Relaxed structures: P63/mmc Na3Sb(10-11) on Pnna GeAsSe(001)

2 cells of Na3Sb(10-11) on 2 of GeAsSe(001), with [1-210] along [100]; the film is strained by −2.8% and −3.9% in the plane and +2.5% along its normal. The learned potential PET-MAD placed the film on the substrate, for up to three pairs of terminations. DFT then relaxed up to 6 Å on each side of the interface, with the rest of the substrate held and the rest of the film rigid, and the same atoms of each slab alone.

The interface (32 As, 32 Ge, 72 Na, 24 Sb and 32 Se atoms), relaxed in r2SCAN+rVV10:
192
Lattice="5.0911 0 0 0 20.3777 0 0 0 60.48" pbc="T T F"
Se 4.739 1.583 6.554
Se 2.9 8.609 6.551
Se 4.739 11.772 6.554
Se 2.9 18.798 6.551
As 2.148 4.232 6.829
As 0.402 5.965 6.828
As 2.148 14.42 6.829
As 0.402 16.154 6.828
Ge 3.823 0 8.036
Ge 3.823 10.189 8.036
Ge 1.03 2.556 8.228
Ge 1.521 7.64 8.229
Ge 1.03 12.745 8.228
Ge 1.521 17.829 8.229
Ge 3.821 5.096 8.432
Ge 3.821 15.285 8.432
As 2.145 0.879 9.628
As 0.406 9.315 9.633
As 2.145 11.068 9.628
As 0.406 19.503 9.633
Se 4.718 3.491 9.907
Se 2.925 6.698 9.907
Se 4.718 13.68 9.907
Se 2.925 16.887 9.907
Se 2.181 3.502 12.53
Se 0.365 6.687 12.53
Se 2.181 13.691 12.53
Se 0.365 16.875 12.53
As 4.691 0.873 12.765
As 2.945 9.316 12.765
As 4.691 11.062 12.765
As 2.945 19.505 12.765
Ge 1.273 5.094 14.016
Ge 1.273 15.283 14.016
Ge 3.595 2.547 14.192
Ge 4.041 7.642 14.192
Ge 3.595 12.736 14.192
Ge 4.041 17.831 14.192
Ge 1.273 0 14.367
Ge 1.273 10.189 14.367
As 4.691 4.222 15.618
As 2.945 5.967 15.618
As 4.691 14.411 15.618
As 2.945 16.156 15.618
Se 2.181 1.592 15.853
Se 0.365 8.597 15.853
Se 2.181 11.781 15.853
Se 0.365 18.785 15.853
Se 4.726 1.592 18.452
Se 2.91 8.597 18.452
Se 4.726 11.781 18.452
Se 2.91 18.785 18.452
As 2.146 4.222 18.687
As 0.4 5.967 18.687
As 2.146 14.411 18.687
As 0.4 16.156 18.687
Ge 3.818 0 19.938
Ge 3.818 10.189 19.938
Ge 1.05 2.547 20.113
Ge 1.496 7.642 20.113
Ge 1.05 12.736 20.113
Ge 1.496 17.831 20.113
Ge 3.818 5.094 20.289
Ge 3.818 15.283 20.289
As 2.146 0.873 21.54
As 0.4 9.316 21.54
As 2.146 11.062 21.54
As 0.4 19.505 21.54
Se 4.726 3.502 21.775
Se 2.91 6.687 21.775
Se 4.726 13.691 21.775
Se 2.91 16.875 21.775
Se 0.396 16.843 24.249
Se 2.151 13.629 24.323
As 2.96 19.488 24.513
As 4.668 0.862 24.554
Se 2.022 3.537 24.63
As 4.618 10.997 24.595
Se 0.437 6.587 24.72
As 2.89 9.21 24.672
Ge 1.232 15.251 25.779
Ge 3.993 17.733 25.869
Ge 3.598 12.754 25.978
Ge 3.774 2.657 26.072
Ge 1.283 20.352 26.096
Ge 3.975 7.585 26.18
Ge 1.222 10.216 26.198
Ge 1.295 5.028 26.318
As 4.677 14.412 27.438
As 2.921 16.108 27.401
Se 0.407 18.644 27.554
Se 2.306 1.421 27.661
Se 2.155 11.834 27.679
As 3.003 6.04 27.814
Se 0.133 8.847 27.8
As 4.739 4.275 28.105
Na 3.453 10.22 29.835
Na 3.12 17.852 29.832
Na 0.571 0.105 29.894
Na 1.273 7.52 30.007
Na 0.735 13.208 30.118
Na 3.118 2.751 30.245
Sb 0.648 4.671 30.795
Sb 3.24 14.931 30.921
Sb 3.157 -0.001 31.743
Sb 0.836 10.188 31.674
Na 3.227 5.499 32.242
Na 0.686 15.715 32.229
Na 3.282 12.251 32.358
Na 0.619 2.006 32.521
Na 0.671 7.513 33.245
Na 3.221 17.584 33.17
Na 0.656 19.535 33.609
Na 3.266 9.47 33.663
Na 3.226 14.812 34.437
Na 0.705 11.489 34.455
Na 3.215 1.08 34.581
Na 0.678 4.663 34.572
Sb 3.227 6.638 35.147
Sb 0.681 16.827 35.147
Sb 0.685 1.905 35.932
Sb 3.23 12.093 35.932
Na 3.23 3.909 36.593
Na 0.682 7.298 36.593
Na 0.684 14.098 36.593
Na 3.227 17.487 36.593
Na 3.229 9.32 37.299
Na 0.683 19.509 37.299
Na 3.228 1.174 38.008
Na 0.683 11.363 38.008
Na 0.685 3.193 38.715
Na 3.226 6.585 38.711
Na 3.23 13.382 38.715
Na 0.681 16.774 38.711
Sb 0.681 8.59 39.375
Sb 3.227 18.779 39.375
Sb 3.23 3.856 40.16
Sb 0.685 14.045 40.16
Na 0.684 5.86 40.821
Na 3.227 9.249 40.82
Na 3.23 16.049 40.821
Na 0.682 19.438 40.82
Na 3.229 1.083 41.526
Na 0.683 11.272 41.526
Na 0.683 3.126 42.236
Na 3.228 13.314 42.236
Na 3.23 5.144 42.943
Na 0.681 8.537 42.939
Na 0.685 15.333 42.943
Na 3.226 18.725 42.939
Sb 0.681 0.352 43.602
Sb 3.227 10.541 43.602
Sb 0.685 5.807 44.387
Sb 3.23 15.996 44.387
Na 3.227 1.012 45.048
Na 3.23 7.811 45.049
Na 0.682 11.2 45.048
Na 0.684 18 45.049
Na 0.683 3.034 45.754
Na 3.229 13.223 45.754
Na 3.228 5.077 46.463
Na 0.683 15.266 46.463
Na 0.681 0.299 47.167
Na 0.685 7.096 47.17
Na 3.226 10.488 47.167
Na 3.23 17.284 47.17
Sb 3.227 2.304 47.83
Sb 0.681 12.492 47.83
Sb 3.23 7.759 48.615
Sb 0.685 17.947 48.615
Na 0.681 2.931 49.288
Na 0.689 9.755 49.297
Na 3.227 13.12 49.288
Na 3.235 19.944 49.297
Na 3.23 5.003 50.049
Na 0.684 15.192 50.049
Na 0.686 7.017 50.54
Na 3.232 17.206 50.54
Na 3.224 2.153 51.185
Na 0.678 12.342 51.185
Na 3.233 8.894 51.477
Na 0.688 19.083 51.477
Sb 0.684 4.265 52.146
Sb 3.23 14.453 52.146
Sb 0.689 9.792 52.732
Sb 3.235 19.981 52.732
Na 0.688 1.141 53.499
Na 3.233 11.329 53.499
Na 3.227 3.952 53.705
Na 0.689 7.011 53.749
Na 0.681 14.141 53.705
Na 3.234 17.2 53.749

The strained slab of P63/mmc Na3Sb(10-11) alone (72 Na and 24 Sb atoms), relaxed in r2SCAN+rVV10:
96
Lattice="5.0911 0 0 0 20.3777 0 0 0 38.4" pbc="T T F"
Na 0.675 7.329 7.328
Na 3.247 17.515 7.332
Na 0.68 0.223 7.383
Na 3.218 10.424 7.388
Na 3.23 3.003 7.586
Na 0.672 13.187 7.593
Sb 0.682 4.536 8.348
Sb 3.216 14.723 8.351
Sb 0.673 10.058 8.941
Sb 3.225 20.242 8.937
Na 3.227 5.381 9.635
Na 0.673 15.574 9.634
Na 0.674 2.01 9.954
Na 3.227 12.198 9.954
Na 0.678 7.279 10.527
Na 3.217 17.458 10.528
Na 3.207 9.268 10.91
Na 0.678 19.452 10.899
Na 0.674 4.583 11.817
Na 3.221 14.768 11.815
Na 3.224 1.012 11.886
Na 0.676 11.222 11.876
Sb 3.22 6.586 12.47
Sb 0.674 16.775 12.47
Sb 0.677 1.852 13.255
Sb 3.223 12.041 13.255
Na 3.223 3.857 13.916
Na 0.675 7.245 13.916
Na 0.677 14.045 13.916
Na 3.22 17.434 13.916
Na 3.222 9.268 14.621
Na 0.676 19.457 14.621
Na 3.221 1.122 15.331
Na 0.676 11.311 15.331
Na 0.678 3.14 16.038
Na 3.219 6.533 16.034
Na 3.223 13.329 16.038
Na 0.673 16.722 16.034
Sb 0.674 8.537 16.698
Sb 3.22 18.726 16.698
Sb 3.223 3.804 17.482
Sb 0.677 13.992 17.482
Na 0.677 5.808 18.144
Na 3.22 9.197 18.143
Na 3.223 15.997 18.144
Na 0.675 19.386 18.143
Na 3.222 1.03 18.849
Na 0.676 11.219 18.849
Na 0.676 3.073 19.559
Na 3.221 13.262 19.559
Na 3.223 5.092 20.265
Na 0.673 8.484 20.262
Na 0.678 15.281 20.265
Na 3.219 18.673 20.262
Sb 0.674 0.3 20.925
Sb 3.22 10.489 20.925
Sb 0.677 5.755 21.71
Sb 3.223 15.944 21.71
Na 3.22 0.959 22.371
Na 3.223 7.759 22.372
Na 0.675 11.148 22.371
Na 0.677 17.948 22.372
Na 0.676 2.982 23.077
Na 3.222 13.171 23.077
Na 3.221 5.025 23.786
Na 0.676 15.213 23.786
Na 0.673 0.247 24.489
Na 0.678 7.043 24.493
Na 3.219 10.436 24.489
Na 3.223 17.232 24.493
Sb 3.22 2.251 25.153
Sb 0.674 12.44 25.153
Sb 3.223 7.706 25.938
Sb 0.677 17.895 25.938
Na 0.674 2.879 26.611
Na 0.682 9.703 26.62
Na 3.22 13.067 26.611
Na 3.228 19.892 26.62
Na 3.223 4.951 27.372
Na 0.677 15.14 27.372
Na 0.679 6.965 27.863
Na 3.225 17.154 27.863
Na 3.217 2.101 28.508
Na 0.671 12.29 28.508
Na 3.226 8.841 28.8
Na 0.68 19.03 28.8
Sb 0.677 4.212 29.469
Sb 3.223 14.401 29.469
Sb 0.682 9.74 30.055
Sb 3.227 19.928 30.055
Na 0.681 1.088 30.822
Na 3.226 11.277 30.822
Na 3.22 3.9 31.028
Na 0.674 14.089 31.028
Na 0.682 6.958 31.072
Na 3.227 17.147 31.072

The interface (32 As, 32 Ge, 72 Na, 24 Sb and 32 Se atoms), relaxed in r2SCAN+rVV10:
192
Lattice="5.0911 0 0 0 20.3777 0 0 0 61.44" pbc="T T F"
Se 4.739 1.583 6.955
Se 2.9 8.609 6.953
Se 4.739 11.772 6.955
Se 2.9 18.798 6.953
As 2.148 4.232 7.231
As 0.402 5.965 7.23
As 2.148 14.42 7.231
As 0.402 16.154 7.23
Ge 3.823 0 8.438
Ge 3.823 10.189 8.438
Ge 1.03 2.556 8.63
Ge 1.521 7.64 8.631
Ge 1.03 12.745 8.63
Ge 1.521 17.829 8.631
Ge 3.821 5.096 8.834
Ge 3.821 15.285 8.834
As 2.145 0.879 10.03
As 0.406 9.315 10.035
As 2.145 11.068 10.03
As 0.406 19.503 10.035
Se 4.718 3.491 10.309
Se 2.925 6.698 10.309
Se 4.718 13.68 10.309
Se 2.925 16.887 10.309
Se 2.181 3.502 12.932
Se 0.365 6.687 12.932
Se 2.181 13.691 12.932
Se 0.365 16.875 12.932
As 4.691 0.873 13.167
As 2.945 9.316 13.167
As 4.691 11.062 13.167
As 2.945 19.505 13.167
Ge 1.273 5.094 14.418
Ge 1.273 15.283 14.418
Ge 3.595 2.547 14.594
Ge 4.041 7.642 14.594
Ge 3.595 12.736 14.594
Ge 4.041 17.831 14.594
Ge 1.273 0 14.769
Ge 1.273 10.189 14.769
As 4.691 4.222 16.02
As 2.945 5.967 16.02
As 4.691 14.411 16.02
As 2.945 16.156 16.02
Se 2.181 1.592 16.255
Se 0.365 8.597 16.255
Se 2.181 11.781 16.255
Se 0.365 18.785 16.255
Se 4.726 1.592 18.854
Se 2.91 8.597 18.854
Se 4.726 11.781 18.854
Se 2.91 18.785 18.854
As 2.146 4.222 19.089
As 0.4 5.967 19.089
As 2.146 14.411 19.089
As 0.4 16.156 19.089
Ge 3.818 0 20.34
Ge 3.818 10.189 20.34
Ge 1.05 2.547 20.515
Ge 1.496 7.642 20.515
Ge 1.05 12.736 20.515
Ge 1.496 17.831 20.515
Ge 3.818 5.094 20.691
Ge 3.818 15.283 20.691
As 2.146 0.873 21.942
As 0.4 9.316 21.942
As 2.146 11.062 21.942
As 0.4 19.505 21.942
Se 4.726 3.502 22.177
Se 2.91 6.687 22.177
Se 4.726 13.691 22.177
Se 2.91 16.875 22.177
Se 2.142 3.538 24.78
Se 0.426 6.751 24.798
Se 2.172 13.673 24.768
Se 0.421 16.972 24.832
As 2.967 9.368 25.05
As 4.641 0.858 25.053
As 4.74 11.074 25.052
As 2.897 19.501 25.086
Ge 1.26 5.127 26.288
Ge 1.291 15.287 26.264
Ge 3.577 2.6 26.424
Ge 4.027 7.641 26.433
Ge 3.655 12.802 26.42
Ge 4.033 17.824 26.484
Ge 1.222 0.028 26.672
Ge 1.302 10.21 26.675
As 4.665 4.267 27.881
As 2.913 5.993 27.916
As 4.738 14.436 27.948
As 2.971 16.121 27.895
Se 2.067 1.731 28.099
Se 0.349 8.595 28.158
Se 2.319 11.778 28.161
Se 0.211 18.913 28.231
Na 4.067 10.387 30.344
Na 1.465 16.88 30.401
Na 1.796 0.103 30.61
Na 4.292 6.713 30.582
Na 1.476 13.36 30.628
Na 4.294 3.076 30.659
Sb 1.713 5.053 31.465
Sb 4.068 15.288 31.471
Sb 1.545 10.596 32.19
Sb 4.297 0.413 32.297
Na 1.7 2.366 33.034
Na 4.103 12.539 32.967
Na 4.226 5.034 33.289
Na 1.648 7.67 33.312
Na 1.56 15.308 33.261
Na 4.157 17.88 33.347
Na 4.154 9.669 34.066
Na 1.66 19.886 34.174
Na 1.615 11.595 35.107
Na 4.194 1.406 35.161
Na 1.649 5.118 35.208
Na 4.149 15.293 35.205
Sb 4.175 7.022 35.696
Sb 1.629 17.211 35.696
Sb 1.633 2.288 36.481
Sb 4.178 12.477 36.481
Na 4.178 4.293 37.143
Na 1.63 7.681 37.142
Na 1.633 14.481 37.143
Na 4.175 17.87 37.142
Na 4.177 9.704 37.848
Na 1.631 19.893 37.848
Na 4.176 1.558 38.557
Na 1.631 11.747 38.557
Na 1.633 3.576 39.264
Na 4.174 6.969 39.261
Na 4.178 13.765 39.264
Na 1.629 17.158 39.261
Sb 1.629 8.973 39.924
Sb 4.175 19.162 39.924
Sb 4.178 4.24 40.709
Sb 1.633 14.428 40.709
Na 1.633 6.244 41.37
Na 4.175 9.633 41.37
Na 4.178 16.433 41.37
Na 1.63 19.822 41.37
Na 4.177 1.466 42.075
Na 1.631 11.655 42.075
Na 1.631 3.509 42.785
Na 4.176 13.698 42.785
Na 4.178 5.528 43.492
Na 1.629 8.92 43.488
Na 1.633 15.717 43.492
Na 4.174 19.109 43.488
Sb 1.629 0.736 44.151
Sb 4.175 10.925 44.151
Sb 1.633 6.191 44.936
Sb 4.178 16.38 44.936
Na 4.175 1.395 45.597
Na 4.178 8.195 45.598
Na 1.63 11.584 45.597
Na 1.633 18.384 45.598
Na 1.631 3.418 46.303
Na 4.177 13.607 46.303
Na 4.176 5.461 47.013
Na 1.631 15.649 47.013
Na 1.629 0.683 47.716
Na 1.633 7.479 47.719
Na 4.174 10.872 47.716
Na 4.178 17.668 47.719
Sb 4.175 2.687 48.379
Sb 1.629 12.876 48.379
Sb 4.178 8.142 49.164
Sb 1.633 18.331 49.164
Na 1.633 10.041 49.648
Na 4.179 20.23 49.648
Na 1.629 3.668 49.664
Na 4.175 13.856 49.664
Na 4.177 5.505 50.708
Na 1.631 15.694 50.708
Na 1.636 7.55 51.594
Na 4.181 10.045 51.585
Na 4.182 17.739 51.594
Na 1.636 20.234 51.585
Na 4.176 2.582 51.726
Na 1.631 12.771 51.726
Sb 1.63 4.612 52.6
Sb 4.175 14.801 52.6
Sb 1.635 10.171 53.416
Sb 4.181 20.36 53.416
Na 1.637 1.889 54.091
Na 4.182 12.078 54.091
Na 4.176 4.813 54.151
Na 1.631 15.002 54.151
Na 4.182 8.762 54.454
Na 1.637 18.951 54.454

The strained slab of P63/mmc Na3Sb(10-11) alone (72 Na and 24 Sb atoms), relaxed in r2SCAN+rVV10:
96
Lattice="5.0911 0 0 0 20.3777 0 0 0 38.4" pbc="T T F"
Na 1.621 16.662 7.184
Na 4.168 6.537 7.271
Na 4.17 10.477 7.446
Na 1.623 0.26 7.464
Na 4.163 3.185 7.518
Na 1.615 13.351 7.539
Sb 1.621 5.065 8.242
Sb 4.165 15.242 8.223
Sb 4.168 0.444 9.02
Sb 1.623 10.613 9.016
Na 1.623 2.444 9.883
Na 4.172 12.629 9.898
Na 1.624 15.364 10.047
Na 4.169 17.864 10.046
Na 4.163 5.118 10.073
Na 1.622 7.668 10.065
Na 4.167 9.7 10.905
Na 1.622 19.912 10.931
Na 4.17 1.393 11.945
Na 1.622 11.577 11.942
Na 1.623 5.18 11.974
Na 4.174 15.365 11.975
Sb 4.166 7.077 12.459
Sb 1.62 17.265 12.459
Sb 1.623 2.343 13.244
Sb 4.169 12.531 13.244
Na 4.169 4.347 13.905
Na 1.621 7.736 13.905
Na 1.623 14.536 13.905
Na 4.166 17.925 13.905
Na 4.168 9.758 14.611
Na 1.622 19.947 14.611
Na 4.167 1.612 15.32
Na 1.622 11.801 15.32
Na 1.624 3.631 16.027
Na 4.165 7.023 16.023
Na 4.169 13.82 16.027
Na 1.619 17.212 16.023
Sb 1.62 9.028 16.686
Sb 4.166 19.217 16.686
Sb 4.169 4.294 17.471
Sb 1.623 14.483 17.471
Na 1.623 6.298 18.133
Na 4.166 9.687 18.132
Na 4.169 16.487 18.133
Na 1.621 19.876 18.132
Na 4.168 1.521 18.838
Na 1.622 11.71 18.838
Na 1.622 3.563 19.547
Na 4.167 13.752 19.547
Na 4.169 5.582 20.254
Na 1.619 8.975 20.251
Na 1.624 15.771 20.254
Na 4.165 19.163 20.251
Sb 1.62 0.79 20.914
Sb 4.166 10.979 20.914
Sb 1.623 6.245 21.699
Sb 4.169 16.434 21.699
Na 4.166 1.45 22.36
Na 4.169 8.249 22.36
Na 1.621 11.638 22.36
Na 1.623 18.438 22.36
Na 1.622 3.472 23.066
Na 4.168 13.661 23.066
Na 4.167 5.515 23.775
Na 1.622 15.704 23.775
Na 1.619 0.737 24.478
Na 1.624 7.534 24.482
Na 4.165 10.926 24.478
Na 4.169 17.722 24.482
Sb 4.166 2.742 25.142
Sb 1.62 12.931 25.142
Sb 4.169 8.197 25.927
Sb 1.623 18.386 25.927
Na 1.62 3.722 26.427
Na 1.624 10.095 26.41
Na 4.165 13.911 26.427
Na 4.17 20.284 26.41
Na 4.168 5.559 27.471
Na 1.622 15.748 27.471
Na 4.172 10.099 28.348
Na 1.627 20.288 28.348
Na 1.627 7.604 28.356
Na 4.173 17.793 28.356
Na 4.167 2.636 28.489
Na 1.621 12.825 28.489
Sb 1.621 4.666 29.362
Sb 4.166 14.855 29.362
Sb 4.172 0.037 30.179
Sb 1.626 10.225 30.179
Na 1.628 1.944 30.853
Na 4.167 4.867 30.913
Na 4.173 12.132 30.853
Na 1.621 15.056 30.913
Na 4.173 8.816 31.216
Na 1.627 19.005 31.216
